Relaxed structures from a DFT study of a free-standing 1.34 nm diameter [110] nanowire of Nb (Im-3m); 36 atoms per repeat

They can include metastable forms, forms that only their symmetry keeps from distorting, and reference structures, such as a clean host or a free molecule. Many lattices were held, and may come from another functional.

A wire (36 Nb atoms), relaxed in PBEsol:
36
Lattice="4.695 0 0 0 23.5 0 0 -11.75 20.3516" pbc="T F F"
Nb 0 5.027 5.628
Nb 2.347 6.723 5.628
Nb 2.347 3.499 5.71
Nb 0 8.251 5.71
Nb 0 1.914 5.849
Nb 2.347 9.836 5.849
Nb 0 0.354 7.912
Nb 2.347 1.788 7.862
Nb 0 3.451 7.94
Nb 2.347 5.072 7.876
Nb 0 6.678 7.876
Nb 2.347 8.299 7.94
Nb 0 9.962 7.862
Nb 2.347 11.396 7.912
Nb 2.347 0.382 10.176
Nb 0 1.812 10.176
Nb 2.347 3.428 10.176
Nb 0 5.105 10.176
Nb 2.347 6.645 10.176
Nb 0 8.322 10.176
Nb 2.347 9.938 10.176
Nb 0 11.368 10.176
Nb 0 0.354 12.44
Nb 0 3.451 12.411
Nb 2.347 8.299 12.411
Nb 2.348 11.396 12.439
Nb 2.347 1.788 12.489
Nb 2.347 5.072 12.476
Nb 0 6.678 12.476
Nb 0 9.962 12.489
Nb 0 1.914 14.503
Nb 2.347 9.836 14.503
Nb 2.347 3.499 14.641
Nb 0 8.251 14.641
Nb 0 5.027 14.723
Nb 2.347 6.723 14.723

A wire (36 Nb atoms), relaxed in r2SCAN:
36
Lattice="4.695 0 0 0 23.5 0 0 -11.75 20.3516" pbc="T F F"
Nb 2.348 3.477 5.641
Nb 0 5.006 5.551
Nb 2.347 6.744 5.551
Nb 0 8.273 5.642
Nb 0 1.872 5.774
Nb 2.348 9.879 5.774
Nb 2.347 1.738 7.83
Nb 2.347 5.065 7.842
Nb 0 6.685 7.843
Nb 0 10.012 7.831
Nb 0 0.289 7.87
Nb 0 3.412 7.908
Nb 2.347 8.338 7.908
Nb 2.348 11.462 7.87
Nb 2.347 0.319 10.176
Nb 0 1.746 10.176
Nb 2.347 3.388 10.176
Nb 0 5.095 10.176
Nb 2.347 6.655 10.176
Nb 0 8.362 10.176
Nb 2.348 10.004 10.176
Nb 0 11.431 10.176
Nb 0 3.412 12.443
Nb 2.347 8.338 12.443
Nb 0 0.288 12.482
Nb 2.347 1.738 12.521
Nb 2.347 5.065 12.509
Nb 0 6.685 12.509
Nb 0 10.012 12.521
Nb 2.348 11.461 12.482
Nb 0 1.872 14.577
Nb 2.347 9.878 14.577
Nb 2.347 3.477 14.71
Nb 0 8.273 14.71
Nb 0 5.006 14.8
Nb 2.347 6.744 14.8

A wire (36 Nb atoms, net moment 3.8 μB), relaxed in r2SCAN:
36
Lattice="4.695 0 0 0 23.5 0 0 -11.75 20.3516" pbc="T F F"
Nb 0 5.012 5.566
Nb 2.347 6.738 5.566
Nb 2.348 3.47 5.651
Nb 0 8.28 5.651
Nb 0 1.836 5.796
Nb 2.347 9.914 5.796
Nb 2.347 1.733 7.83
Nb 2.348 5.061 7.844
Nb 0 6.688 7.844
Nb 0 10.017 7.831
Nb 0 0.271 7.886
Nb 0 3.407 7.904
Nb 2.348 8.343 7.905
Nb 2.347 11.479 7.886
Nb 2.347 0.291 10.176
Nb 0 1.745 10.176
Nb 2.347 3.393 10.176
Nb 0 5.097 10.176
Nb 2.348 6.653 10.176
Nb 0 8.357 10.176
Nb 2.347 10.005 10.176
Nb 0 11.459 10.176
Nb 0 3.407 12.447
Nb 2.348 8.343 12.447
Nb 0 0.271 12.465
Nb 2.347 1.733 12.521
Nb 2.348 5.062 12.508
Nb 0 6.689 12.508
Nb 0 10.017 12.521
Nb 2.348 11.479 12.465
Nb 0 1.836 14.556
Nb 2.348 9.914 14.556
Nb 2.347 3.47 14.701
Nb 0 8.28 14.701
Nb 0 5.012 14.786
Nb 2.348 6.738 14.786
